Relaxed structures from a DFT study of these cases:
- a 2-atom Sb cluster on bare monoclinic HfO2(-111)
- a single Sb adatom on bare monoclinic HfO2(-111)
- a 3-atom Sb cluster on bare monoclinic HfO2(-111)
- a 4-atom Sb cluster on bare monoclinic HfO2(-111)
- a 5-atom Sb cluster on bare monoclinic HfO2(-111)
- a 6-atom Sb cluster on bare monoclinic HfO2(-111)

They can include metastable forms and reference structures, such as a clean host or a free molecule. Learned potentials proposed many of the starting structures, and made any amorphous part.

A slab (Hf36O72Sb4), relaxed in PBEsol with the first 36 atoms held:
112
Lattice="11.8704 0 0 -4.9449 11.0328 0 0 0 27.3" pbc="T T F"
O 7.924 3.174 2
O 2.319 6.852 2
O -3.286 10.529 2
O 10.59 0.416 2.448
O 4.985 4.093 2.448
O -0.62 7.771 2.448
O 4.385 0.5 2.553
O -1.22 4.177 2.553
O 5.045 7.855 2.553
O 8.164 0.628 2.949
Hf 9.442 2.306 2.904
O 2.559 4.306 2.949
Hf 3.837 5.984 2.904
O -3.046 7.983 2.949
Hf -1.768 9.662 2.904
O 1.771 1.988 3.136
O 8.036 5.665 3.136
O 2.431 9.343 3.136
Hf 3.79 2.556 3.16
Hf -1.815 6.234 3.16
Hf 4.451 9.911 3.16
Hf 6.25 0.095 3.445
Hf 0.579 0.316 3.425
Hf 0.645 3.772 3.445
Hf 6.844 3.994 3.425
Hf 6.91 7.45 3.445
Hf 1.239 7.671 3.425
O 5.826 2.098 3.943
O 0.221 5.776 3.943
O 6.486 9.454 3.943
O -0.571 2.208 4.154
O 5.695 5.886 4.154
O 0.09 9.564 4.154
O 8.513 3.06 4.492
O 2.908 6.738 4.492
O -2.697 10.416 4.492
O 3.731 2.877 5.13
O -1.873 6.574 5.13
O 4.395 10.256 5.13
O 6.637 0.183 5.5
O 1.03 3.847 5.496
O 7.294 7.539 5.499
O 0.232 0.268 5.728
O 6.49 3.936 5.726
O 0.889 7.622 5.734
Hf 5.485 2.011 6.025
Hf -0.126 5.702 6.019
Hf 6.14 9.383 6.047
O 4.209 0.425 6.207
O -1.393 4.104 6.192
O 4.872 7.78 6.191
Hf -0.292 2.241 6.275
Hf 5.983 5.923 6.264
Hf 0.381 9.608 6.287
Hf 8.527 3.542 6.485
Hf 2.928 7.216 6.496
Hf -2.678 10.859 6.493
O 9.646 1.685 6.589
O 4.033 5.347 6.559
O -1.561 9.026 6.574
Hf 2.773 3.768 6.731
Hf 8.391 0.072 6.765
Hf -2.851 7.447 6.757
O 8.018 5.522 7.032
O 1.756 1.819 7.067
O 2.419 9.199 7.054
O 7.224 1.921 7.283
O 1.608 5.591 7.265
O -3.979 9.284 7.283
O 4.518 2.892 7.629
O -1.102 6.549 7.628
O 5.152 10.229 7.633
O -0.235 2.749 8.303
O 5.986 6.372 8.274
O 0.407 10.091 8.296
O 8.832 3.595 8.596
O 3.218 7.22 8.597
O -2.372 10.939 8.645
O 2.417 3.671 8.809
O -3.206 7.359 8.837
O 8.056 0.014 8.876
Hf 1.472 1.71 9.24
Hf 7.597 2.022 9.328
Hf 7.659 5.489 9.337
Hf 2.002 5.665 9.318
Hf 2.061 9.123 9.331
Hf -3.584 9.377 9.408
O 0.165 0.145 9.472
Hf 4.469 3.25 9.592
O 6.491 3.803 9.626
Hf -1.126 6.881 9.587
O 0.89 7.439 9.616
O 6.342 8.816 9.744
Hf 5.115 10.557 9.676
Hf -1.272 3.497 9.809
Hf 5.054 7.154 9.847
O 5.697 1.489 9.866
O 0.109 5.104 9.88
Hf -0.508 10.827 9.928
O -1.611 8.851 10.079
O 9.456 1.722 10.234
O 3.862 5.27 10.214
O 3.27 1.754 10.296
O -2.339 5.341 10.302
O 3.913 8.973 10.299
O 0.313 2.536 10.838
O 6.587 6.308 10.774
O 1.021 9.945 10.78
Sb -2.684 10.602 12.29
Sb 0.425 1.668 12.697
Sb 5.222 10.836 12.818
Sb 7.177 8.947 13.131

A slab (Hf36O72Sb4), relaxed in rev-vdW-DF2 with the first 36 atoms held:
112
Lattice="11.8704 0 0 -4.9449 11.0328 0 0 0 27.3" pbc="T T F"
O 7.924 3.174 2
O 2.319 6.852 2
O -3.286 10.529 2
O 10.59 0.416 2.448
O 4.985 4.093 2.448
O -0.62 7.771 2.448
O 4.385 0.5 2.553
O -1.22 4.177 2.553
O 5.045 7.855 2.553
O 8.164 0.628 2.949
Hf 9.442 2.306 2.904
O 2.559 4.306 2.949
Hf 3.837 5.984 2.904
O -3.046 7.983 2.949
Hf -1.768 9.662 2.904
O 1.771 1.988 3.136
O 8.036 5.665 3.136
O 2.431 9.343 3.136
Hf 3.79 2.556 3.16
Hf -1.815 6.234 3.16
Hf 4.451 9.911 3.16
Hf 6.25 0.095 3.445
Hf 0.579 0.316 3.425
Hf 0.645 3.772 3.445
Hf 6.844 3.994 3.425
Hf 6.91 7.45 3.445
Hf 1.239 7.671 3.425
O 5.826 2.098 3.943
O 0.221 5.776 3.943
O 6.486 9.454 3.943
O -0.571 2.208 4.154
O 5.695 5.886 4.154
O 0.09 9.564 4.154
O 8.513 3.06 4.492
O 2.908 6.738 4.492
O -2.697 10.416 4.492
O 3.728 2.878 5.145
O -1.875 6.578 5.145
O 4.392 10.258 5.145
O 6.642 0.184 5.515
O 1.035 3.849 5.509
O 7.299 7.54 5.514
O 0.229 0.266 5.749
O 6.486 3.934 5.746
O 0.886 7.62 5.756
Hf 5.486 2.014 6.047
Hf -0.125 5.704 6.04
Hf 6.141 9.386 6.07
O 4.207 0.424 6.228
O -1.395 4.103 6.208
O 4.871 7.778 6.213
Hf -0.292 2.242 6.298
Hf 5.983 5.923 6.289
Hf 0.381 9.608 6.314
Hf 8.525 3.537 6.506
Hf 2.925 7.211 6.517
Hf -2.681 10.854 6.515
O 9.645 1.678 6.611
O 4.031 5.341 6.578
O -1.562 9.02 6.599
Hf 8.39 0.062 6.794
Hf 2.771 3.759 6.758
Hf -2.853 7.438 6.787
O 1.756 1.816 7.094
O 8.018 5.518 7.061
O 2.419 9.195 7.084
O 7.216 1.914 7.322
O 1.601 5.585 7.305
O -3.985 9.279 7.324
O 4.522 2.884 7.674
O -1.1 6.535 7.673
O 5.154 10.218 7.677
O -0.244 2.744 8.341
O 5.977 6.356 8.319
O 0.399 10.084 8.342
O 8.836 3.591 8.632
O 3.221 7.217 8.632
O -2.372 10.938 8.686
O 8.056 0.006 8.923
O 2.417 3.667 8.854
O -3.208 7.351 8.885
Hf 1.466 1.712 9.29
Hf 7.592 2.016 9.38
Hf 7.656 5.485 9.397
Hf 1.997 5.66 9.371
Hf 2.057 9.121 9.389
O 0.161 0.143 9.529
Hf -3.587 9.371 9.464
Hf -1.13 6.871 9.646
Hf 4.463 3.244 9.652
O 6.487 3.8 9.689
O 0.886 7.437 9.671
Hf 5.111 10.55 9.738
O 6.337 8.807 9.802
O 5.691 1.479 9.924
Hf -1.277 3.487 9.871
O 0.109 5.094 9.941
Hf 5.045 7.144 9.908
Hf -0.519 10.818 9.994
O -1.613 8.844 10.145
O 9.445 1.717 10.306
O 3.852 5.268 10.291
O 3.257 1.748 10.37
O -2.347 5.33 10.384
O 3.904 8.96 10.375
O 6.589 6.306 10.845
O 0.315 2.523 10.904
O 1.022 9.941 10.852
Sb -2.688 10.575 12.402
Sb 0.425 1.682 12.798
Sb 5.201 10.821 12.908
Sb 7.159 8.897 13.241

A slab (Hf36O72Sb4), relaxed in PBEsol with the first 36 atoms held:
112
Lattice="11.8704 0 0 -4.9449 11.0328 0 0 0 27.3" pbc="T T F"
O 7.924 3.174 2
O 2.319 6.852 2
O -3.286 10.529 2
O 10.59 0.416 2.448
O 4.985 4.093 2.448
O -0.62 7.771 2.448
O 4.385 0.5 2.553
O -1.22 4.177 2.553
O 5.045 7.855 2.553
O 8.164 0.628 2.949
Hf 9.442 2.306 2.904
O 2.559 4.306 2.949
Hf 3.837 5.984 2.904
O -3.046 7.983 2.949
Hf -1.768 9.662 2.904
O 1.771 1.988 3.136
O 8.036 5.665 3.136
O 2.431 9.343 3.136
Hf 3.79 2.556 3.16
Hf -1.815 6.234 3.16
Hf 4.451 9.911 3.16
Hf 6.25 0.095 3.445
Hf 0.579 0.316 3.425
Hf 0.645 3.772 3.445
Hf 6.844 3.994 3.425
Hf 6.91 7.45 3.445
Hf 1.239 7.671 3.425
O 5.826 2.098 3.943
O 0.221 5.776 3.943
O 6.486 9.454 3.943
O -0.571 2.208 4.154
O 5.695 5.886 4.154
O 0.09 9.564 4.154
O 8.513 3.06 4.492
O 2.908 6.738 4.492
O -2.697 10.416 4.492
O 3.736 2.895 5.127
O -1.868 6.567 5.13
O 4.395 10.256 5.131
O 6.636 0.179 5.498
O 1.027 3.86 5.494
O 7.296 7.536 5.495
O 0.227 0.261 5.73
O 6.492 3.938 5.732
O 0.891 7.617 5.73
Hf 5.487 2.02 6.037
Hf -0.124 5.693 6.026
Hf 6.138 9.377 6.025
O 4.214 0.425 6.197
O -1.398 4.105 6.198
O 4.868 7.785 6.177
Hf -0.283 2.243 6.27
Hf 5.979 5.919 6.268
Hf 0.376 9.596 6.269
Hf 8.529 3.521 6.506
Hf 2.93 7.216 6.494
Hf -2.676 10.892 6.496
O 9.651 1.671 6.583
O 4.04 5.356 6.585
O -1.569 9.025 6.567
Hf 2.77 3.757 6.741
Hf -2.836 7.438 6.738
Hf 8.368 0.091 6.755
O 1.757 1.837 7.039
O 8.025 5.509 7.043
O 2.421 9.197 7.049
O 7.227 1.916 7.283
O 1.617 5.597 7.275
O -3.991 9.272 7.274
O 4.488 2.879 7.623
O -1.087 6.564 7.637
O 5.167 10.231 7.639
O -0.241 2.753 8.271
O 6.023 6.453 8.265
O 0.391 10.046 8.28
O 8.824 3.566 8.643
O 3.219 7.259 8.617
O -2.38 10.917 8.613
O 8.024 0.01 8.846
O 2.43 3.683 8.835
O -3.176 7.355 8.822
Hf 1.406 1.78 9.333
Hf 7.688 5.455 9.298
Hf 2.006 5.69 9.323
Hf 2.082 9.129 9.321
Hf -3.599 9.355 9.323
Hf 7.618 2.011 9.391
O 6.443 3.806 9.482
O 0.224 0.107 9.605
Hf 4.447 3.22 9.605
Hf -1.138 6.902 9.605
O 0.882 7.473 9.641
Hf 5.131 10.578 9.604
O 5.66 1.461 9.723
Hf -0.541 10.827 9.847
Hf -1.175 3.472 9.864
O 0.099 5.161 9.852
Hf 5.083 7.148 9.861
O 6.37 8.828 9.879
O 9.559 1.574 10.16
O 3.869 5.296 10.207
O -1.739 8.95 10.218
O 3.254 1.668 10.317
O -2.333 5.37 10.307
O 3.929 9.039 10.317
O 0.338 2.595 10.768
O 6.591 6.234 10.759
O 0.997 9.963 10.772
Sb 7.013 0.815 12.591
Sb 7.052 3.731 12.557
Sb 4.724 2.28 13.279
Sb 7.013 2.339 14.992

A slab (Hf36O72Sb4), relaxed in rev-vdW-DF2 with the first 36 atoms held:
112
Lattice="11.8704 0 0 -4.9449 11.0328 0 0 0 27.3" pbc="T T F"
O 7.924 3.174 2
O 2.319 6.852 2
O -3.286 10.529 2
O 10.59 0.416 2.448
O 4.985 4.093 2.448
O -0.62 7.771 2.448
O 4.385 0.5 2.553
O -1.22 4.177 2.553
O 5.045 7.855 2.553
O 8.164 0.628 2.949
Hf 9.442 2.306 2.904
O 2.559 4.306 2.949
Hf 3.837 5.984 2.904
O -3.046 7.983 2.949
Hf -1.768 9.662 2.904
O 1.771 1.988 3.136
O 8.036 5.665 3.136
O 2.431 9.343 3.136
Hf 3.79 2.556 3.16
Hf -1.815 6.234 3.16
Hf 4.451 9.911 3.16
Hf 6.25 0.095 3.445
Hf 0.579 0.316 3.425
Hf 0.645 3.772 3.445
Hf 6.844 3.994 3.425
Hf 6.91 7.45 3.445
Hf 1.239 7.671 3.425
O 5.826 2.098 3.943
O 0.221 5.776 3.943
O 6.486 9.454 3.943
O -0.571 2.208 4.154
O 5.695 5.886 4.154
O 0.09 9.564 4.154
O 8.513 3.06 4.492
O 2.908 6.738 4.492
O -2.697 10.416 4.492
O 3.733 2.896 5.142
O -1.872 6.568 5.145
O 4.392 10.257 5.146
O 6.641 0.182 5.513
O 1.032 3.862 5.509
O 7.3 7.537 5.509
O 0.223 0.26 5.751
O 6.489 3.936 5.753
O 0.886 7.615 5.751
Hf -0.123 5.696 6.048
Hf 6.139 9.38 6.046
Hf 5.486 2.023 6.057
O 4.211 0.424 6.218
O -1.399 4.104 6.22
O 4.866 7.784 6.2
Hf -0.283 2.244 6.296
Hf 5.979 5.92 6.294
Hf 0.376 9.597 6.294
Hf 8.527 3.518 6.527
Hf 2.927 7.21 6.517
Hf -2.679 10.886 6.518
O 9.647 1.666 6.605
O 4.038 5.349 6.605
O -1.571 9.02 6.588
Hf 8.366 0.08 6.784
Hf 2.767 3.748 6.771
Hf -2.838 7.429 6.767
O 1.757 1.834 7.068
O 8.023 5.507 7.073
O 2.42 9.193 7.076
O 7.218 1.911 7.325
O 1.609 5.59 7.315
O -3.999 9.266 7.313
O 4.495 2.87 7.669
O -1.085 6.554 7.682
O 5.17 10.222 7.683
O -0.253 2.735 8.32
O 6.008 6.433 8.312
O 0.382 10.036 8.323
O -2.379 10.913 8.649
O 8.825 3.564 8.677
O 3.22 7.253 8.654
O 8.022 0.002 8.891
O 2.428 3.675 8.88
O -3.177 7.349 8.867
Hf 1.405 1.777 9.393
Hf 7.611 2.005 9.435
Hf 7.682 5.453 9.355
Hf 2.001 5.683 9.378
Hf 2.075 9.127 9.381
Hf -3.605 9.351 9.377
O 6.444 3.801 9.569
O 0.219 0.104 9.67
Hf 4.445 3.212 9.664
Hf -1.145 6.894 9.666
O 0.876 7.466 9.703
Hf 5.125 10.57 9.664
O 5.662 1.453 9.798
Hf -1.186 3.461 9.93
O 0.092 5.148 9.901
Hf 5.072 7.139 9.927
O 6.363 8.818 9.925
Hf -0.548 10.816 9.912
O 9.542 1.571 10.239
O 3.858 5.29 10.288
O -1.75 8.947 10.296
O 3.249 1.659 10.394
O -2.344 5.36 10.388
O 3.919 9.029 10.398
O 0.341 2.593 10.841
O 6.596 6.239 10.828
O 0.993 9.955 10.838
Sb 7.119 3.771 12.748
Sb 7.043 0.843 12.786
Sb 4.737 2.351 13.444
Sb 7.021 2.371 15.202

A slab (Hf36O72Sb5, net moment 1 μB), relaxed in r2SCAN+rVV10 with the first 36 atoms held:
113
Lattice="11.8704 0 0 -4.9449 11.0328 0 0 0 27.3" pbc="T T F"
O 7.924 3.174 2
O 2.319 6.852 2
O -3.286 10.529 2
O 10.59 0.416 2.448
O 4.985 4.093 2.448
O -0.62 7.771 2.448
O 4.385 0.5 2.553
O -1.22 4.177 2.553
O 5.045 7.855 2.553
O 8.164 0.628 2.949
Hf 9.442 2.306 2.904
O 2.559 4.306 2.949
Hf 3.837 5.984 2.904
O -3.046 7.983 2.949
Hf -1.768 9.662 2.904
O 1.771 1.988 3.136
O 8.036 5.665 3.136
O 2.431 9.343 3.136
Hf 3.79 2.556 3.16
Hf -1.815 6.234 3.16
Hf 4.451 9.911 3.16
Hf 6.25 0.095 3.445
Hf 0.579 0.316 3.425
Hf 0.645 3.772 3.445
Hf 6.844 3.994 3.425
Hf 6.91 7.45 3.445
Hf 1.239 7.671 3.425
O 5.826 2.098 3.943
O 0.221 5.776 3.943
O 6.486 9.454 3.943
O -0.571 2.208 4.154
O 5.695 5.886 4.154
O 0.09 9.564 4.154
O 8.513 3.06 4.492
O 2.908 6.738 4.492
O -2.697 10.416 4.492
O 3.737 2.901 5.133
O -1.87 6.561 5.128
O 4.398 10.249 5.13
O 6.637 0.181 5.499
O 1.03 3.854 5.507
O 7.295 7.535 5.495
O 0.231 0.27 5.734
O 6.493 3.938 5.737
O 0.89 7.618 5.736
Hf 5.482 2.029 6.035
Hf -0.113 5.707 6.046
Hf 6.143 9.38 6.032
O 4.217 0.429 6.182
O -1.382 4.101 6.232
O 4.872 7.789 6.195
Hf -0.299 2.248 6.296
Hf 5.982 5.924 6.271
Hf 0.376 9.596 6.275
Hf 8.538 3.529 6.499
Hf 2.93 7.207 6.509
Hf -2.666 10.881 6.471
O 9.632 1.669 6.56
O 4.047 5.353 6.581
O -1.57 9.032 6.569
Hf 8.371 0.074 6.741
Hf -2.834 7.428 6.739
Hf 2.774 3.779 6.752
O 1.765 1.84 7.039
O 8.025 5.506 7.046
O 2.424 9.189 7.044
O 7.219 1.919 7.287
O 1.627 5.596 7.286
O -3.988 9.283 7.267
O 4.505 2.871 7.65
O -1.108 6.572 7.622
O 5.185 10.254 7.642
O -0.277 2.632 8.343
O 6.025 6.45 8.262
O 0.416 10.104 8.276
O 8.854 3.536 8.629
O 3.21 7.247 8.644
O -2.394 10.939 8.588
O 2.414 3.667 8.847
O -3.177 7.378 8.825
O 3.092 11.031 8.83
Hf 1.48 1.717 9.207
Hf 7.611 1.986 9.344
Hf 7.645 5.473 9.323
Hf 2.077 9.123 9.33
Hf -3.61 9.367 9.322
Hf 2.003 5.68 9.397
O 0.845 7.469 9.503
Hf 4.478 3.216 9.628
O 6.496 3.781 9.581
Hf -1.159 6.927 9.615
Hf 5.132 10.585 9.614
O 0.243 0.126 9.681
O 0.046 5.102 9.72
O 6.361 8.842 9.828
O 5.712 1.465 9.885
Hf -1.268 3.513 9.9
Hf 5.072 7.161 9.865
Hf -0.512 10.807 9.882
O 3.993 5.243 10.069
O 9.492 1.581 10.241
O -2.372 5.365 10.237
O -1.745 8.992 10.201
O 3.257 1.637 10.305
O 3.941 9.054 10.309
O 0.46 2.589 10.802
O 6.593 6.288 10.766
O 0.992 9.92 10.775
Sb -0.354 6.17 12.685
Sb 2.345 6.198 12.718
Sb 0.673 2.092 12.753
Sb 3.079 3.576 13.03
Sb -1.509 3.784 13.226

A slab (Hf36O72Sb5, net moment 1 μB), relaxed in r2SCAN+rVV10 with the first 36 atoms held:
113
Lattice="11.8704 0 0 -4.9449 11.0328 0 0 0 27.3" pbc="T T F"
O 7.924 3.174 2
O 2.319 6.852 2
O -3.286 10.529 2
O 10.59 0.416 2.448
O 4.985 4.093 2.448
O -0.62 7.771 2.448
O 4.385 0.5 2.553
O -1.22 4.177 2.553
O 5.045 7.855 2.553
O 8.164 0.628 2.949
Hf 9.442 2.306 2.904
O 2.559 4.306 2.949
Hf 3.837 5.984 2.904
O -3.046 7.983 2.949
Hf -1.768 9.662 2.904
O 1.771 1.988 3.136
O 8.036 5.665 3.136
O 2.431 9.343 3.136
Hf 3.79 2.556 3.16
Hf -1.815 6.234 3.16
Hf 4.451 9.911 3.16
Hf 6.25 0.095 3.445
Hf 0.579 0.316 3.425
Hf 0.645 3.772 3.445
Hf 6.844 3.994 3.425
Hf 6.91 7.45 3.445
Hf 1.239 7.671 3.425
O 5.826 2.098 3.943
O 0.221 5.776 3.943
O 6.486 9.454 3.943
O -0.571 2.208 4.154
O 5.695 5.886 4.154
O 0.09 9.564 4.154
O 8.513 3.06 4.492
O 2.908 6.738 4.492
O -2.697 10.416 4.492
O 3.731 2.877 5.128
O -1.874 6.574 5.133
O 4.398 10.254 5.131
O 6.637 0.184 5.5
O 1.031 3.846 5.496
O 7.3 7.535 5.501
O 0.229 0.264 5.735
O 6.491 3.937 5.729
O 0.887 7.624 5.739
Hf 5.485 2.017 6.031
Hf -0.124 5.708 6.025
Hf 6.153 9.382 6.05
O 4.212 0.426 6.215
O -1.387 4.104 6.202
O 4.88 7.784 6.204
Hf -0.294 2.238 6.273
Hf 5.981 5.919 6.271
Hf 0.378 9.606 6.297
Hf 8.533 3.541 6.486
O 4.03 5.348 6.548
Hf 2.933 7.22 6.496
Hf -2.672 10.854 6.497
O 9.643 1.681 6.577
O -1.563 9.021 6.57
Hf 2.772 3.771 6.723
Hf 8.38 0.073 6.752
Hf -2.85 7.443 6.765
O 8.025 5.516 7.04
O 2.428 9.2 7.048
O 1.763 1.816 7.057
O 7.22 1.925 7.286
O 1.608 5.6 7.266
O -3.977 9.28 7.295
O 4.523 2.904 7.627
O -1.099 6.548 7.638
O 5.161 10.249 7.633
O -0.237 2.723 8.304
O 5.975 6.339 8.283
O 0.406 10.079 8.304
O 8.846 3.571 8.601
O 3.223 7.217 8.598
O -2.38 10.936 8.655
O 2.415 3.678 8.796
O 8.055 0.013 8.86
O -3.207 7.349 8.851
Hf 1.478 1.713 9.227
Hf 7.595 2.006 9.335
Hf 7.664 5.476 9.341
Hf 2.003 5.665 9.322
Hf 2.047 9.129 9.341
Hf -3.573 9.361 9.443
O 0.187 0.132 9.54
Hf 4.475 3.261 9.59
O 6.503 3.793 9.632
Hf -1.122 6.875 9.601
O 0.897 7.432 9.643
Hf 5.125 10.549 9.634
O 6.325 8.808 9.698
Hf -1.261 3.488 9.816
O 5.694 1.486 9.856
O 0.111 5.086 9.862
Hf 5.05 7.152 9.857
O -1.575 8.85 10.038
Hf -0.525 10.83 9.957
O 9.481 1.683 10.231
O 3.862 5.266 10.219
O 3.265 1.778 10.276
O -2.337 5.322 10.312
O 3.911 8.996 10.284
O 0.337 2.523 10.844
O 6.587 6.291 10.774
O 1.029 9.962 10.793
Sb -2.557 10.713 12.433
Sb 8.064 8.316 12.723
Sb 0.586 1.83 12.762
Sb 9.962 0.513 13.119
Sb 5.431 8.898 13.195

A slab (Hf36O72Sb5, net moment 1 μB), relaxed in r2SCAN+rVV10 with the first 36 atoms held:
113
Lattice="11.8704 0 0 -4.9449 11.0328 0 0 0 27.3" pbc="T T F"
O 7.924 3.174 2
O 2.319 6.852 2
O -3.286 10.529 2
O 10.59 0.416 2.448
O 4.985 4.093 2.448
O -0.62 7.771 2.448
O 4.385 0.5 2.553
O -1.22 4.177 2.553
O 5.045 7.855 2.553
O 8.164 0.628 2.949
Hf 9.442 2.306 2.904
O 2.559 4.306 2.949
Hf 3.837 5.984 2.904
O -3.046 7.983 2.949
Hf -1.768 9.662 2.904
O 1.771 1.988 3.136
O 8.036 5.665 3.136
O 2.431 9.343 3.136
Hf 3.79 2.556 3.16
Hf -1.815 6.234 3.16
Hf 4.451 9.911 3.16
Hf 6.25 0.095 3.445
Hf 0.579 0.316 3.425
Hf 0.645 3.772 3.445
Hf 6.844 3.994 3.425
Hf 6.91 7.45 3.445
Hf 1.239 7.671 3.425
O 5.826 2.098 3.943
O 0.221 5.776 3.943
O 6.486 9.454 3.943
O -0.571 2.208 4.154
O 5.695 5.886 4.154
O 0.09 9.564 4.154
O 8.513 3.06 4.492
O 2.908 6.738 4.492
O -2.697 10.416 4.492
O 3.737 2.895 5.13
O -1.874 6.549 5.131
O 4.391 10.253 5.134
O 6.636 0.176 5.503
O 1.029 3.86 5.499
O 7.293 7.524 5.499
O 0.23 0.268 5.736
O 6.497 3.943 5.732
O 0.889 7.614 5.729
Hf -0.12 5.694 6.033
Hf 6.137 9.389 6.029
Hf 5.496 2.028 6.053
O 4.223 0.429 6.219
O -1.388 4.102 6.229
O 4.878 7.784 6.205
Hf -0.28 2.247 6.292
Hf 5.969 5.914 6.27
Hf 0.374 9.593 6.268
Hf 8.538 3.492 6.502
Hf 2.929 7.217 6.486
O -1.582 9.025 6.538
Hf -2.671 10.896 6.493
O 9.652 1.665 6.576
O 4.032 5.361 6.569
Hf 2.775 3.751 6.747
Hf -2.834 7.444 6.724
Hf 8.359 0.091 6.768
O 1.768 1.842 7.048
O 2.422 9.194 7.048
O 8.026 5.488 7.06
O 7.237 1.924 7.287
O 1.616 5.598 7.286
O -3.996 9.277 7.266
O 4.502 2.913 7.626
O -1.081 6.585 7.631
O 5.169 10.236 7.644
O -0.248 2.707 8.306
O 6.016 6.386 8.301
O 0.359 9.979 8.278
O 3.23 7.245 8.606
O -2.391 10.904 8.607
O 8.828 3.566 8.664
O -3.192 7.35 8.799
O 8.013 0.001 8.859
O 2.452 3.684 8.859
Hf 7.735 5.389 9.227
Hf 1.407 1.77 9.349
Hf 1.992 5.676 9.341
Hf 2.056 9.147 9.334
Hf -3.613 9.339 9.321
Hf 7.632 2.004 9.476
O 0.234 0.082 9.642
O 5.636 1.429 9.596
Hf 4.469 3.195 9.627
O 6.459 3.804 9.553
Hf -1.13 6.929 9.596
Hf 5.137 10.563 9.61
O 0.899 7.461 9.659
O 0.084 5.153 9.845
Hf 4.999 7.161 9.815
Hf -0.567 10.823 9.839
Hf -1.171 3.454 9.938
O 6.361 8.774 9.853
O 9.617 1.514 10.108
O -1.757 8.938 10.22
O 3.266 1.65 10.32
O 3.867 5.346 10.254
O -2.343 5.432 10.277
O 3.925 9.003 10.312
O 0.375 2.598 10.794
O 6.61 6.242 10.814
O 0.975 9.974 10.758
Sb 6.625 1.276 12.429
Sb 8.87 3.774 12.614
Sb 6.886 5.726 12.782
Sb 5.045 3.539 13.199
Sb 7.338 2.706 14.75

A slab (Hf36O72Sb5, net moment 1 μB), relaxed in r2SCAN+rVV10 with the first 36 atoms held:
113
Lattice="11.8704 0 0 -4.9449 11.0328 0 0 0 27.3" pbc="T T F"
O 7.924 3.174 2
O 2.319 6.852 2
O -3.286 10.529 2
O 10.59 0.416 2.448
O 4.985 4.093 2.448
O -0.62 7.771 2.448
O 4.385 0.5 2.553
O -1.22 4.177 2.553
O 5.045 7.855 2.553
O 8.164 0.628 2.949
Hf 9.442 2.306 2.904
O 2.559 4.306 2.949
Hf 3.837 5.984 2.904
O -3.046 7.983 2.949
Hf -1.768 9.662 2.904
O 1.771 1.988 3.136
O 8.036 5.665 3.136
O 2.431 9.343 3.136
Hf 3.79 2.556 3.16
Hf -1.815 6.234 3.16
Hf 4.451 9.911 3.16
Hf 6.25 0.095 3.445
Hf 0.579 0.316 3.425
Hf 0.645 3.772 3.445
Hf 6.844 3.994 3.425
Hf 6.91 7.45 3.445
Hf 1.239 7.671 3.425
O 5.826 2.098 3.943
O 0.221 5.776 3.943
O 6.486 9.454 3.943
O -0.571 2.208 4.154
O 5.695 5.886 4.154
O 0.09 9.564 4.154
O 8.513 3.06 4.492
O 2.908 6.738 4.492
O -2.697 10.416 4.492
O 3.734 2.899 5.133
O -1.871 6.553 5.13
O 4.397 10.254 5.131
O 6.633 0.18 5.503
O 1.033 3.859 5.503
O 7.293 7.525 5.498
O 0.232 0.269 5.738
O 6.499 3.944 5.733
O 0.888 7.612 5.732
Hf -0.114 5.693 6.033
Hf 6.142 9.385 6.028
Hf 5.478 2.038 6.061
O 4.22 0.427 6.207
O -1.389 4.105 6.211
O 4.878 7.786 6.196
Hf -0.279 2.249 6.288
Hf 5.967 5.916 6.271
Hf 0.375 9.595 6.266
Hf 8.543 3.506 6.493
Hf 2.928 7.219 6.487
O -1.579 9.024 6.548
Hf -2.671 10.896 6.495
O 9.649 1.668 6.582
O 4.033 5.363 6.58
Hf -2.833 7.443 6.723
Hf 8.362 0.081 6.75
Hf 2.791 3.744 6.773
O 2.416 9.197 7.036
O 1.763 1.841 7.06
O 8.02 5.496 7.058
O 7.239 1.925 7.284
O 1.619 5.595 7.29
O -3.996 9.273 7.265
O 4.503 2.895 7.647
O -1.088 6.572 7.636
O 5.167 10.23 7.643
O -0.246 2.728 8.296
O 6.016 6.404 8.299
O 0.376 10.018 8.275
O 3.22 7.269 8.603
O -2.396 10.897 8.6
O 8.829 3.581 8.652
O -3.191 7.354 8.803
O 3.066 11.029 8.841
O 2.458 3.691 8.89
Hf 7.723 5.403 9.23
Hf 1.409 1.772 9.343
Hf 1.984 5.694 9.341
Hf 2.046 9.16 9.348
Hf -3.617 9.342 9.321
Hf 7.615 2.001 9.39
O 6.473 3.805 9.537
O 0.225 0.091 9.622
Hf -1.143 6.928 9.6
O 0.883 7.476 9.645
Hf 5.133 10.573 9.606
O 5.657 1.449 9.691
Hf 4.46 3.211 9.725
Hf 4.992 7.173 9.815
Hf -0.563 10.829 9.838
Hf -1.169 3.462 9.922
O 0.078 5.163 9.866
O 6.36 8.786 9.869
O 9.581 1.534 10.105
O -1.759 8.942 10.222
O 3.252 1.615 10.311
O -2.359 5.425 10.292
O 3.845 5.4 10.253
O 3.922 9.02 10.311
O 0.358 2.591 10.789
O 6.584 6.218 10.825
O 0.961 9.979 10.774
Sb 7.018 1.454 12.616
Sb 8.837 3.704 12.696
Sb 4.894 3.364 12.839
Sb 6.678 5.566 12.795
Sb 7.875 2.562 15.044
